Relaxed point defects in CuGeP14 (P-1)

Each is one defect in a periodic cell, named by the atoms that it adds and removes. Nearby atoms may have rearranged, and its site needn't be the most stable one. Unless it was free, the lattice is the bulk crystal's, which may come from another functional.

One interstitial P atom (Cu4Ge4P57, charge +3), loosely relaxed in r2SCAN:
65
Lattice="2.5283 -6.1053 -10.1305 -9.7894 -7.2122 0.6952 -9.8388 7.1791 0.1796" pbc="T T T"
Ge -2.688 -5.584 -8.814
P 0.662 -5.909 -8.405
P -2.864 -3.202 -8.45
Ge -12.563 -6.021 -8.22
P -12.579 -3.636 -8.088
P -6.075 -5.904 -8.017
P -9.219 -3.916 -7.898
P -5.987 -3.669 -7.877
P -9.062 -6.171 -7.848
P -9.096 -10.868 -7.713
P -15.884 -6.123 -7.502
P -15.777 -3.869 -7.515
P -4.166 -6.646 -7.337
P -1.11 -6.465 -7.303
P -1.094 -3.211 -7.155
P -10.941 -3.325 -6.658
P -4.189 -3.253 -6.665
P -7.653 0.701 -6.686
P -14.045 -6.803 -6.571
P -10.83 -6.593 -6.648
P -7.44 -6.459 -6.364
P -13.961 -3.351 -6.405
P -7.622 -3.304 -6.424
P -7.475 -10.511 -6.186
P -3.723 -5.197 -5.684
P -1.431 -4.967 -5.744
Cu -7.685 -1.238 -5.455
P -11.115 -8.459 -5.366
Cu -7.341 -8.434 -5.281
P -11.239 -4.98 -5.19
P -7.59 2.284 -5.246
P -13.57 -5.154 -5.14
P -7.493 -4.86 -4.935
P -9.642 -1.224 -4.223
P -9.266 -8.425 -4.061
P -3.702 -0.869 -4.006
Cu -9.566 2.277 -4.044
P -5.99 -1.069 -3.876
Cu -9.453 -4.817 -3.726
P -15.611 -1.075 -3.451
P -13.339 -0.864 -3.52
P -9.616 4.315 -3.108
P -3.214 -2.746 -2.887
P -9.598 0.369 -2.784
P -9.517 -2.78 -2.729
P -9.531 -6.776 -2.61
P -6.213 -2.854 -2.536
P -12.905 -2.809 -2.514
P -6.271 0.602 -2.481
P -3.13 0.701 -2.516
P -15.961 -2.963 -2.322
P -15.992 0.491 -1.955
P -12.93 0.59 -1.863
P -1.345 -2.302 -1.827
P -1.246 -0.053 -1.774
P -7.919 4.769 -1.767
P -11.138 -2.388 -1.275
P -7.9 -2.275 -1.266
P -7.974 -0.015 -1.316
P -11.027 -0.141 -1.16
P -4.547 -2.592 -1.135
P -17.798 -0.165 -0.992
Ge -4.657 -0.203 -0.986
P -14.342 -2.857 -0.836
Ge -14.46 -0.514 -0.443

One interstitial P atom (Cu4Ge4P57, charge -1), loosely relaxed in r2SCAN:
65
Lattice="2.5283 -6.1053 -10.1305 -9.7894 -7.2122 0.6952 -9.8388 7.1791 0.1796" pbc="T T T"
Ge -2.711 -5.745 -8.772
P -2.804 -3.363 -8.493
P 0.607 -6.097 -8.362
Ge -12.533 -5.747 -8.398
P -9.141 -5.879 -8.068
P -6.103 -5.96 -8.008
P -12.623 -3.385 -7.965
P -9.277 -3.665 -7.868
P -6.019 -3.714 -7.899
P -9.211 -11.067 -7.774
P -15.936 -6.084 -7.557
P -15.791 -3.846 -7.479
P -4.229 -6.675 -7.226
P -1.148 -6.615 -7.229
P -1.062 -3.184 -7.163
P -10.851 -6.67 -7.053
P -14.024 -6.811 -6.857
P -4.185 -3.261 -6.758
P -7.652 0.663 -6.682
P -7.636 -6.458 -6.497
P -10.977 -3.303 -6.519
P -7.626 -3.28 -6.421
P -7.612 -10.543 -6.265
P -14.008 -3.437 -6.255
P -1.415 -4.96 -5.805
P -3.727 -5.148 -5.664
Cu -7.821 -1.249 -5.467
P -11.213 -5.239 -5.388
Cu -7.64 -8.447 -5.295
P -1.772 -0.987 -5.305
P -7.62 2.297 -5.282
P -13.527 -5.372 -5.237
P -7.584 -4.918 -5.005
P -9.78 -1.223 -4.277
P -6.097 -1.106 -4.004
Cu -9.575 2.315 -4.035
P -9.492 -8.398 -3.889
P -3.252 -0.742 -3.851
Cu -9.553 -4.894 -3.788
P -13.285 -0.903 -3.664
P -15.722 -1.1 -3.58
P -9.548 4.331 -2.957
P -9.593 -2.814 -2.813
P -3.058 -2.679 -2.85
P -9.571 0.353 -2.831
P -6.23 -2.841 -2.725
P -6.258 0.494 -2.558
P -12.906 -2.769 -2.52
P -9.499 -6.771 -2.433
P -6.161 -6.65 -2.326
P -15.969 -2.904 -2.296
P -2.89 0.706 -2.216
P -12.851 0.622 -2.097
P -7.833 4.831 -1.65
P -7.928 -2.364 -1.377
P -7.966 -0.119 -1.357
P -1.044 -0.118 -1.424
P -11.091 4.808 -1.433
P -11.131 -2.353 -1.296
P -4.586 -2.642 -1.248
P -11.003 -0.094 -1.235
Ge -4.67 -0.285 -1
P -14.336 -2.668 -0.853
P -17.664 -0.085 -0.937
Ge -14.431 -0.291 -0.611

One interstitial P atom (Cu4Ge4P57, charge -3), loosely relaxed in r2SCAN:
65
Lattice="2.5283 -6.1053 -10.1305 -9.7894 -7.2122 0.6952 -9.8388 7.1791 0.1796" pbc="T T T"
Ge -2.742 -5.774 -8.797
P -2.83 -3.401 -8.508
Ge -12.863 -6.288 -8.352
P 0.592 -6.123 -8.3
P -9.26 -6.071 -8.062
P -12.748 -3.825 -8.086
P -6.166 -6.02 -8.036
P -9.335 -3.84 -7.989
P -6.075 -3.776 -7.952
P -6.104 0.942 -8.019
P -9.231 -11.099 -7.733
P -15.838 -4.014 -7.462
P -4.277 -6.709 -7.259
P -1.196 -6.615 -7.21
P -1.1 -3.206 -7.153
P -10.972 -6.783 -6.986
P -4.252 -3.288 -6.801
P -11.078 -3.408 -6.725
P -7.715 0.631 -6.57
P -7.679 -6.528 -6.491
P -7.724 -3.348 -6.508
P -14.04 -3.45 -6.368
P -14.089 -6.853 -6.324
P -7.608 -10.58 -6.24
P -1.466 -4.959 -5.778
P -3.797 -5.161 -5.701
Cu -7.818 -1.342 -5.485
P -11.24 -5.202 -5.41
Cu -7.577 -8.481 -5.23
P -1.69 -1.087 -5.212
P -7.656 2.307 -5.222
P -13.518 -5.186 -4.999
P -7.595 -4.94 -5.045
P -9.762 -1.304 -4.304
P -6.029 -1.331 -4.07
Cu -9.587 2.327 -3.989
P -9.454 -8.427 -3.806
Cu -9.578 -4.926 -3.802
P -13.284 -1.116 -3.839
P -3.123 -0.661 -3.744
P -15.648 -1.149 -3.517
P -9.499 0.31 -2.91
P -9.572 -2.841 -2.796
P -2.982 -2.639 -2.804
P -9.442 4.324 -2.849
P -6.199 -2.937 -2.665
P -6.168 0.357 -2.697
P -12.763 0.582 -2.519
P -9.411 -6.758 -2.397
P -12.868 -2.8 -2.402
P -6.015 -6.618 -2.33
P -15.832 -2.853 -2.081
P -2.749 0.725 -2.084
P -7.738 4.916 -1.523
P -7.895 -2.377 -1.359
P -7.881 -0.132 -1.447
P -11.024 -0.001 -1.397
P -11.011 4.812 -1.359
P -11.078 -2.269 -1.287
P -0.894 -0.134 -1.326
P -4.527 -2.646 -1.203
Ge -4.621 -0.302 -1.016
P -17.523 0 -0.917
P -14.19 -2.338 -0.731
Ge -14.113 0.14 -0.595

One interstitial P atom (Cu4Ge4P57, charge +2, atomic moments summing to 0.5 μB), loosely relaxed in r2SCAN:
65
Lattice="2.5283 -6.1053 -10.1305 -9.7894 -7.2122 0.6952 -9.8388 7.1791 0.1796" pbc="T T T"
Ge -2.691 -5.758 -8.713
P 0.642 -6.004 -8.355
Ge -12.539 -5.73 -8.397
P -2.811 -3.359 -8.399
P -12.608 -3.366 -8.06
P -9.135 -5.95 -7.985
P -6.095 -5.958 -8.005
P -9.222 -3.703 -7.882
P -5.982 -3.716 -7.872
P -9.164 -10.965 -7.666
P -15.914 -6.045 -7.602
P -15.796 -3.797 -7.524
P -4.231 -6.718 -7.229
P -1.095 -6.647 -7.236
P -1.104 -3.37 -7.025
P -14.01 -6.739 -6.853
P -10.899 -6.564 -6.933
P -4.183 -3.321 -6.664
P -7.593 0.694 -6.705
P -10.959 -3.201 -6.613
P -7.586 -6.458 -6.452
P -13.995 -3.327 -6.355
P -7.59 -3.281 -6.405
P -7.517 -10.526 -6.206
P -1.462 -1.56 -5.84
P -1.43 -5.134 -5.684
P -3.753 -5.252 -5.615
Cu -7.62 -1.221 -5.455
P -11.249 -5.033 -5.38
Cu -7.471 -8.44 -5.319
P -13.548 -5.232 -5.266
P -7.559 2.275 -5.256
P -7.549 -4.904 -4.977
P -9.597 -1.232 -4.26
P -9.359 -8.538 -4.038
P -3.674 -0.791 -3.967
Cu -9.515 2.242 -4.013
P -5.963 -1.023 -3.87
Cu -9.553 -4.881 -3.83
P -13.368 -0.944 -3.619
P -15.663 -1.113 -3.537
P -3.189 -2.74 -2.97
P -9.574 4.269 -3.029
P -9.556 -2.842 -2.815
P -9.544 0.318 -2.785
P -9.6 -6.82 -2.665
P -6.198 -2.892 -2.664
P -12.953 -2.829 -2.491
P -6.262 0.543 -2.364
P -3.136 0.671 -2.368
P -6.188 -6.654 -2.302
P -15.979 -2.934 -2.27
P -12.911 0.592 -2.05
P -1.361 -2.349 -1.814
P -1.222 -0.107 -1.729
P -7.901 4.84 -1.699
P -7.9 -2.417 -1.361
P -7.965 -7.269 -1.256
P -11.145 -2.394 -1.328
P -7.981 -0.16 -1.28
P -4.548 -2.731 -1.231
P -11.049 -0.141 -1.241
Ge -4.662 -0.355 -0.903
P -14.366 -2.719 -0.802
Ge -14.479 -0.344 -0.571

One interstitial P atom (Cu4Ge4P57, charge -2, atomic moments summing to 0.5 μB), loosely relaxed in r2SCAN:
65
Lattice="2.5283 -6.1053 -10.1305 -9.7894 -7.2122 0.6952 -9.8388 7.1791 0.1796" pbc="T T T"
Ge -2.737 -5.791 -8.781
P -2.822 -3.417 -8.491
Ge -12.714 -6.04 -8.359
P 0.59 -6.125 -8.325
P -9.209 -5.985 -8.079
P -6.124 0.998 -8.1
P -6.144 -6.008 -8.031
P -12.685 -3.634 -8.006
P -9.319 -3.762 -7.929
P -6.05 -3.762 -7.932
P -9.232 -11.096 -7.734
P -15.82 -3.961 -7.448
P -4.268 -6.719 -7.246
P -1.18 -6.639 -7.216
P -1.093 -3.224 -7.143
P -10.904 -6.745 -7.016
P -4.228 -3.297 -6.777
P -11.024 -3.375 -6.601
P -7.703 0.627 -6.611
P -14.076 -6.871 -6.5
P -7.666 -6.508 -6.506
P -7.677 -3.331 -6.471
P -14.032 -3.459 -6.288
P -7.619 -10.578 -6.233
P -1.452 -4.989 -5.781
P -3.778 -5.18 -5.686
Cu -7.819 -1.321 -5.473
P -11.221 -5.254 -5.38
Cu -7.618 -8.47 -5.261
P -1.732 -0.97 -5.235
P -7.654 2.281 -5.237
P -13.528 -5.289 -5.067
P -7.586 -4.947 -5.034
P -9.764 -1.281 -4.283
P -6.047 -1.224 -4.054
Cu -9.596 2.302 -3.995
P -9.474 -8.403 -3.822
Cu -9.55 -4.925 -3.785
P -13.246 -1.028 -3.783
P -3.15 -0.724 -3.742
P -15.672 -1.123 -3.558
P -9.513 0.314 -2.863
P -9.491 4.314 -2.896
P -9.562 -2.843 -2.798
P -2.979 -2.684 -2.787
P -6.195 -2.899 -2.714
P -6.194 0.414 -2.632
P -12.849 -2.808 -2.483
P -9.427 -6.767 -2.376
P -12.769 0.593 -2.357
P -6.063 -6.652 -2.308
P -15.887 -2.897 -2.234
P -2.795 0.703 -2.108
P -7.759 4.837 -1.605
P -7.883 -2.383 -1.374
P -7.898 -0.135 -1.397
P -11.013 4.8 -1.354
P -11.085 -2.32 -1.286
P -10.998 -0.052 -1.318
P -0.939 -0.132 -1.333
P -4.545 -2.656 -1.227
Ge -4.635 -0.308 -0.997
P -17.561 -0.077 -0.904
P -14.251 -2.535 -0.826
Ge -14.23 -0.122 -0.599

Cu in place of one Ge atom (Cu5Ge3P56, charge +1), loosely relaxed in r2SCAN:
64
Lattice="2.5283 -6.1053 -10.1305 -9.7894 -7.2122 0.6952 -9.8388 7.1791 0.1796" pbc="T T T"
Ge -2.652 -5.736 -8.831
P -2.777 -3.37 -8.496
P 0.712 -5.95 -8.392
Cu -12.381 -5.79 -8.165
P -12.669 -3.473 -8.17
P -6.09 -6.054 -8.041
P -9.259 -3.933 -7.971
P -5.991 -3.808 -7.966
P -9.264 -6.192 -7.781
P -9.184 -10.901 -7.601
P -15.724 -6.006 -7.459
P -15.782 -3.752 -7.453
P -1.053 -6.639 -7.351
P -4.172 -6.744 -7.318
P -1.14 -3.204 -7.037
P -11.002 -3.324 -6.797
P -4.182 -3.342 -6.795
P -7.578 0.694 -6.698
P -10.968 -6.824 -6.616
P -13.877 -6.632 -6.564
P -7.62 -3.359 -6.52
P -7.523 -6.572 -6.403
P -13.952 -3.188 -6.397
P -7.528 -10.494 -6.146
P -1.408 -5.069 -5.846
P -3.705 -5.244 -5.719
Cu -7.637 -1.281 -5.547
P -11.248 -5.047 -5.364
Cu -7.497 -8.459 -5.152
P -7.567 2.27 -5.232
P -13.497 -5.021 -5.143
P -7.568 -4.931 -5.025
P -9.617 -1.278 -4.337
P -3.623 -0.975 -4.112
Cu -9.569 2.296 -4.056
P -9.522 -8.429 -4.049
P -5.924 -1.128 -3.978
Cu -9.544 -4.884 -3.825
P -13.431 -0.901 -3.528
P -15.702 -1.048 -3.372
P -9.565 4.364 -3.091
P -3.169 -2.838 -2.969
P -9.594 0.342 -2.895
P -9.587 -2.843 -2.837
P -6.203 -2.941 -2.7
P -9.532 -6.83 -2.622
P -3.147 0.593 -2.589
P -6.246 0.506 -2.541
P -13.01 -2.774 -2.373
P -6.204 -6.601 -2.115
P -15.966 -2.862 -2.106
P -12.948 0.646 -2.009
P -1.354 -2.355 -1.829
P -1.275 -0.104 -1.789
P -7.951 4.863 -1.612
P -7.908 -2.388 -1.429
P -7.984 -0.124 -1.438
P -4.558 -2.719 -1.262
P -11.142 -2.348 -1.318
P -11.061 -0.093 -1.282
Ge -4.658 -0.338 -1.033
P -17.823 -0.077 -0.915
P -14.357 -2.612 -0.644
Ge -14.425 -0.154 -0.329

Cu in place of one Ge atom (Cu5Ge3P56, charge -1), loosely relaxed in r2SCAN:
64
Lattice="2.5283 -6.1053 -10.1305 -9.7894 -7.2122 0.6952 -9.8388 7.1791 0.1796" pbc="T T T"
Ge -2.677 -5.804 -8.778
P -2.807 -3.43 -8.483
P 0.663 -5.985 -8.355
Cu -12.43 -5.701 -8.24
P -12.772 -3.437 -8.121
P -6.138 -6.08 -8.032
P -9.303 -3.926 -7.964
P -6.033 -3.837 -7.963
P -9.281 -6.171 -7.819
P -9.222 -10.943 -7.57
P -15.774 -5.949 -7.526
P -15.809 -3.7 -7.398
P -4.228 -6.781 -7.284
P -1.08 -6.667 -7.276
P -1.18 -3.238 -7.021
P -4.222 -3.379 -6.792
P -11.061 -3.306 -6.789
P -11.053 -6.812 -6.739
P -7.557 0.7 -6.709
P -13.896 -6.529 -6.646
P -7.652 -3.374 -6.502
P -7.582 -6.56 -6.406
P -13.995 -3.174 -6.286
P -7.567 -10.509 -6.108
P -1.438 -5.081 -5.786
P -3.757 -5.275 -5.692
Cu -7.585 -1.283 -5.539
P -11.28 -5.083 -5.394
P -7.549 2.248 -5.218
Cu -7.517 -8.453 -5.142
P -13.53 -5.039 -5.092
P -7.544 -4.933 -5.008
P -9.568 -1.248 -4.326
P -3.529 -0.916 -4.067
P -9.551 -8.438 -4.041
P -5.846 -1.11 -3.974
Cu -9.543 2.294 -4.047
Cu -9.55 -4.895 -3.864
P -13.351 -0.909 -3.584
P -15.637 -1.051 -3.414
P -9.506 4.372 -3.088
P -3.084 -2.806 -2.962
P -9.533 -2.842 -2.866
P -9.52 0.336 -2.866
P -6.125 -2.935 -2.713
P -9.496 -6.835 -2.621
P -6.171 0.491 -2.499
P -3.061 0.596 -2.481
P -12.93 -2.774 -2.415
P -15.893 -2.865 -2.136
P -15.95 0.567 -1.965
P -12.881 0.609 -2.023
P -1.273 -2.362 -1.794
P -1.171 -0.116 -1.724
P -7.867 4.88 -1.633
P -7.842 -2.411 -1.444
P -7.909 -0.155 -1.408
P -4.489 -2.741 -1.262
P -11.076 -2.353 -1.338
P -10.99 -0.096 -1.267
Ge -4.599 -0.369 -0.979
P -17.734 -0.072 -0.953
P -14.273 -2.606 -0.687
Ge -14.354 -0.178 -0.335

Cu in place of one Ge atom (Cu5Ge3P56, charge -3), loosely relaxed in r2SCAN:
64
Lattice="2.5283 -6.1053 -10.1305 -9.7894 -7.2122 0.6952 -9.8388 7.1791 0.1796" pbc="T T T"
Ge -2.719 -5.775 -8.741
P -2.823 -3.394 -8.455
Cu -12.484 -5.741 -8.367
P 0.589 -6.011 -8.324
P -6.152 -6.018 -7.984
P -12.653 -3.47 -8.035
P -6.053 -3.772 -7.923
P -9.254 -6.09 -7.838
P -9.338 -3.82 -7.839
P -9.266 -10.967 -7.605
P -15.905 -6.071 -7.558
P -15.818 -3.809 -7.466
P -4.266 -6.739 -7.236
P -1.149 -6.648 -7.225
P -13.979 -6.744 -6.974
P -1.179 -3.209 -7.013
P -11.017 -6.728 -6.867
P -4.236 -3.325 -6.764
P -7.626 0.712 -6.689
P -11.052 -3.274 -6.569
P -7.614 -6.483 -6.392
P -7.66 -3.326 -6.446
P -14.006 -3.364 -6.308
P -7.577 -10.512 -6.19
P -1.467 -5.041 -5.754
P -3.79 -5.225 -5.666
Cu -7.597 -1.248 -5.502
P -11.3 -5.174 -5.358
P -13.594 -5.358 -5.265
Cu -7.566 -8.449 -5.221
P -7.624 2.286 -5.24
P -7.53 -4.889 -4.955
P -9.569 -1.202 -4.304
P -3.526 -0.866 -4.05
P -9.567 -8.426 -4.033
P -5.854 -1.062 -3.952
Cu -9.575 2.327 -4.018
Cu -9.572 -4.898 -3.815
P -13.365 -0.954 -3.669
P -15.663 -1.103 -3.513
P -9.516 4.4 -3.064
P -9.532 -2.822 -2.869
P -3.085 -2.754 -2.918
P -9.527 0.359 -2.839
P -6.116 -2.889 -2.684
P -9.477 -6.826 -2.598
P -12.929 -2.824 -2.51
P -6.179 0.535 -2.471
P -3.043 0.647 -2.477
P -15.92 -2.904 -2.204
P -15.943 0.516 -2.067
P -12.924 0.56 -2.084
P -1.27 -2.314 -1.76
P -1.157 -0.069 -1.7
P -7.84 4.878 -1.641
P -11.107 -2.356 -1.379
P -7.852 -2.375 -1.435
P -7.911 -0.12 -1.371
P -11.039 -0.103 -1.292
P -4.492 -2.687 -1.22
Ge -4.59 -0.309 -0.953
P -17.687 -0.074 -0.963
P -14.281 -2.629 -0.792
Ge -14.41 -0.215 -0.383

Cu in place of one Ge atom (Cu5Ge3P56, charge -2, atomic moments summing to 0.6 μB), loosely relaxed in r2SCAN:
64
Lattice="2.5283 -6.1053 -10.1305 -9.7894 -7.2122 0.6952 -9.8388 7.1791 0.1796" pbc="T T T"
Ge -2.71 -5.787 -8.75
P -2.825 -3.409 -8.469
P 0.613 -6.005 -8.336
Cu -12.472 -5.716 -8.324
P -12.723 -3.432 -8.072
P -6.154 -6.039 -8.007
P -9.337 -3.849 -7.892
P -6.053 -3.795 -7.937
P -9.28 -6.108 -7.847
P -9.255 -10.96 -7.596
P -15.861 -6.014 -7.553
P -15.823 -3.761 -7.437
P -4.26 -6.754 -7.252
P -1.128 -6.656 -7.241
P -1.185 -3.218 -7.022
P -11.037 -6.761 -6.813
P -13.945 -6.654 -6.827
P -4.237 -3.346 -6.775
P -11.072 -3.275 -6.662
P -7.599 0.705 -6.699
P -7.666 -3.347 -6.467
P -7.619 -6.515 -6.412
P -14.015 -3.277 -6.293
P -7.586 -10.511 -6.159
P -1.464 -5.053 -5.769
P -3.785 -5.24 -5.673
Cu -7.598 -1.264 -5.518
P -11.302 -5.127 -5.375
Cu -7.557 -8.447 -5.199
P -13.578 -5.219 -5.187
P -7.598 2.27 -5.234
P -7.548 -4.916 -4.984
P -9.572 -1.223 -4.314
P -9.569 -8.433 -4.035
P -5.856 -1.077 -3.957
P -3.532 -0.88 -4.046
Cu -9.569 2.311 -4.038
Cu -9.567 -4.898 -3.84
P -13.363 -0.94 -3.65
P -15.657 -1.08 -3.486
P -9.518 4.385 -3.076
P -9.533 -2.832 -2.869
P -3.092 -2.773 -2.933
P -9.529 0.35 -2.855
P -6.126 -2.907 -2.696
P -9.492 -6.832 -2.606
P -12.931 -2.805 -2.482
P -6.182 0.521 -2.478
P -3.055 0.625 -2.458
P -15.914 -2.886 -2.19
P -12.907 0.578 -2.077
P -15.943 0.533 -2.029
P -1.275 -2.338 -1.773
P -1.163 -0.093 -1.7
P -7.853 4.878 -1.647
P -11.1 -2.357 -1.369
P -7.853 -2.387 -1.437
P -7.919 -0.131 -1.387
P -11.025 -0.103 -1.29
P -4.499 -2.713 -1.235
Ge -4.606 -0.338 -0.956
P -17.706 -0.075 -0.966
P -14.283 -2.625 -0.762
Ge -14.375 -0.206 -0.381

Cu in place of one P atom (Cu5Ge4P55, charge +2), loosely relaxed in r2SCAN:
64
Lattice="2.5283 -6.1053 -10.1305 -9.7894 -7.2122 0.6952 -9.8388 7.1791 0.1796" pbc="T T T"
Ge -2.504 -5.394 -8.916
Ge -12.511 -5.816 -8.42
P -2.854 -3.061 -8.445
P -12.676 -3.443 -8.134
P -5.936 -5.996 -8.038
P -9.151 -5.92 -7.956
P -5.972 -3.755 -7.9
P -6.081 -11.02 -7.791
P -9.262 -3.672 -7.848
P -0.436 -5.755 -7.749
P -9.431 -10.935 -7.617
P -16.075 -6.075 -7.636
P -3.895 -6.597 -7.372
P -1.209 -2.803 -7.009
P -14.113 -6.793 -6.947
P -10.901 -6.63 -6.893
P -4.192 -3.237 -6.72
P -11.098 -3.253 -6.624
P -7.518 -6.487 -6.488
P -14.098 -3.389 -6.45
P -7.462 0.625 -6.525
P -7.572 -3.33 -6.406
P -7.637 -10.498 -6.307
P -1.296 -4.782 -5.915
P -3.536 -5.167 -5.738
P -11.316 -5.09 -5.37
Cu -7.489 -1.3 -5.433
Cu -7.563 -8.45 -5.299
P -13.647 -5.295 -5.342
P -7.696 2.294 -5.33
Cu -11.551 -1.554 -5.121
P -7.519 -4.948 -4.99
P -9.479 -1.22 -4.272
P -3.475 -0.948 -4.089
P -9.495 -8.374 -4.017
Cu -9.58 2.355 -4.041
P -5.771 -1.119 -3.924
Cu -9.518 -4.892 -3.822
P -13.235 -1.035 -3.654
P -15.615 -1.125 -3.62
P -9.507 4.415 -3.082
P -9.454 -2.838 -2.808
P -3.049 -2.77 -2.849
P -9.508 0.397 -2.846
P -6.05 -2.888 -2.596
P -6.143 0.579 -2.587
P -2.983 0.653 -2.591
P -9.432 -6.806 -2.55
P -12.831 -2.9 -2.509
P -15.919 -2.946 -2.356
P -6.083 -6.683 -2.319
P -12.807 0.55 -2.123
P -1.218 -2.308 -1.74
P -1.149 -0.051 -1.685
P -7.788 4.818 -1.708
P -7.799 -2.313 -1.4
P -7.857 -0.037 -1.438
P -11.043 -2.393 -1.329
P -10.958 -0.138 -1.271
P -4.434 -2.573 -1.145
Ge -4.547 -0.165 -1.055
P -17.619 -0.135 -0.966
P -14.303 -2.781 -0.877
Ge -14.376 -0.393 -0.621

Cu in place of one P atom (Cu5Ge4P55, charge -2), relaxed in r2SCAN:
64
Lattice="2.5283 -6.1053 -10.1305 -9.7894 -7.2122 0.6952 -9.8388 7.1791 0.1796" pbc="T T T"
Ge -2.306 -5.641 -8.546
Ge -12.499 -5.795 -8.417
P -2.845 -3.301 -8.378
P 0.41 -4.176 -8.252
P -12.659 -3.436 -8.06
P -5.992 -6.081 -8.027
P -9.162 -6.036 -7.984
P -6.017 -3.808 -7.959
P -9.279 -3.784 -7.925
P -9.422 0.813 -7.734
P -15.969 -6.098 -7.618
P -15.898 -3.852 -7.548
P -4.058 -6.631 -7.21
P -14.039 -6.796 -6.944
P -10.917 -6.693 -6.922
P -1.171 -3.215 -6.935
P -4.297 -3.252 -6.728
P -7.527 0.625 -6.657
P -10.997 -3.273 -6.639
P -7.562 -6.54 -6.495
P -7.609 -3.357 -6.491
P -14.077 -3.415 -6.374
P -7.675 -10.63 -6.243
Cu -10.565 0.488 -5.798
P -3.838 -5.119 -5.598
Cu -7.471 -1.323 -5.51
P -11.272 -5.121 -5.416
P -1.679 -4.74 -5.416
Cu -7.612 -8.511 -5.294
P -13.582 -5.332 -5.322
P -7.45 2.268 -5.228
P -7.583 -4.961 -5.045
P -9.505 -1.087 -4.429
P -9.545 -8.396 -4.014
P -5.811 -1.15 -3.955
P -3.523 -0.959 -4.027
Cu -9.451 2.349 -4.01
Cu -9.565 -4.902 -3.863
P -13.384 -0.95 -3.695
P -15.711 -1.146 -3.562
P -9.519 4.409 -3.062
P -9.554 -2.788 -3.006
P -3.113 -2.812 -2.856
P -9.476 0.392 -2.863
P -6.094 -2.934 -2.658
P -9.52 -6.81 -2.565
P -12.95 -2.816 -2.555
P -6.174 0.495 -2.544
P -3.102 0.579 -2.45
P -6.155 -6.666 -2.318
P -15.981 -2.918 -2.206
P -12.856 0.601 -2.164
P -1.273 -2.343 -1.749
P -1.206 -0.087 -1.661
P -7.867 4.905 -1.62
P -11.1 -2.378 -1.468
P -7.899 -2.393 -1.531
P -10.997 -0.132 -1.355
P -7.898 -0.13 -1.424
P -4.519 -2.605 -1.165
Ge -4.685 -0.213 -0.87
P -17.699 -0.054 -0.947
P -14.305 -2.674 -0.817
Ge -14.396 -0.299 -0.621

Cu in place of one P atom (Cu5Ge4P55, charge -4), relaxed in r2SCAN:
64
Lattice="2.5283 -6.1053 -10.1305 -9.7894 -7.2122 0.6952 -9.8388 7.1791 0.1796" pbc="T T T"
Ge -2.989 -6.489 -8.589
P -2.919 -3.989 -8.641
Ge -12.557 -5.36 -8.471
P 0.466 -4.008 -8.434
P -9.325 0.922 -8.072
P -9.2 -5.901 -7.925
P -6.012 -3.926 -7.928
P -6.061 -6.176 -7.805
P -9.172 -3.635 -7.799
Cu -12.639 -3.102 -7.798
P -6.095 -10.898 -7.662
P -15.974 -5.966 -7.599
P -1.287 -3.386 -7.328
P -14.02 -6.61 -6.967
P -11.024 -6.456 -6.952
P -4.166 -3.354 -6.974
P -11.042 0.394 -6.863
P -7.601 0.659 -6.663
P -4.338 -6.74 -6.642
P -10.814 -3.01 -6.56
P -7.696 -6.491 -6.391
P -7.487 -3.341 -6.403
P -7.757 -10.581 -6.266
P -14.236 -3.144 -6.249
P -1.473 -4.997 -5.781
P -3.755 -4.966 -5.453
P -11.229 -4.862 -5.42
Cu -7.465 -1.271 -5.432
Cu -7.637 -8.497 -5.284
P -13.61 -5.082 -5.327
P -7.624 2.289 -5.264
P -7.516 -4.926 -4.935
P -9.512 -1.242 -4.292
P -3.506 -1.16 -4.2
P -9.57 -8.47 -4.063
Cu -9.603 2.306 -4.049
P -5.787 -1.113 -3.867
Cu -9.529 -4.867 -3.804
P -13.308 -1.066 -3.68
P -15.628 -1.186 -3.583
P -9.537 4.367 -3.085
P -9.449 0.362 -2.851
P -2.972 0.557 -2.906
P -9.414 -2.806 -2.799
P -9.434 -6.851 -2.664
P -3.044 -2.838 -2.748
P -12.841 -2.899 -2.494
P -6.012 -2.824 -2.461
P -6.036 0.582 -2.463
P -15.908 -2.983 -2.29
P -15.897 0.424 -2.094
P -12.856 0.492 -2.113
P -1.187 0.007 -1.85
P -1.207 -2.247 -1.732
P -7.819 4.809 -1.714
P -7.802 0.001 -1.363
P -11.036 -2.372 -1.341
P -7.784 -2.257 -1.308
P -10.957 -0.124 -1.308
P -4.375 -2.358 -1.067
P -17.664 -0.146 -1.017
Ge -4.262 0.129 -0.928
P -14.279 -2.773 -0.831
Ge -14.361 -0.389 -0.487
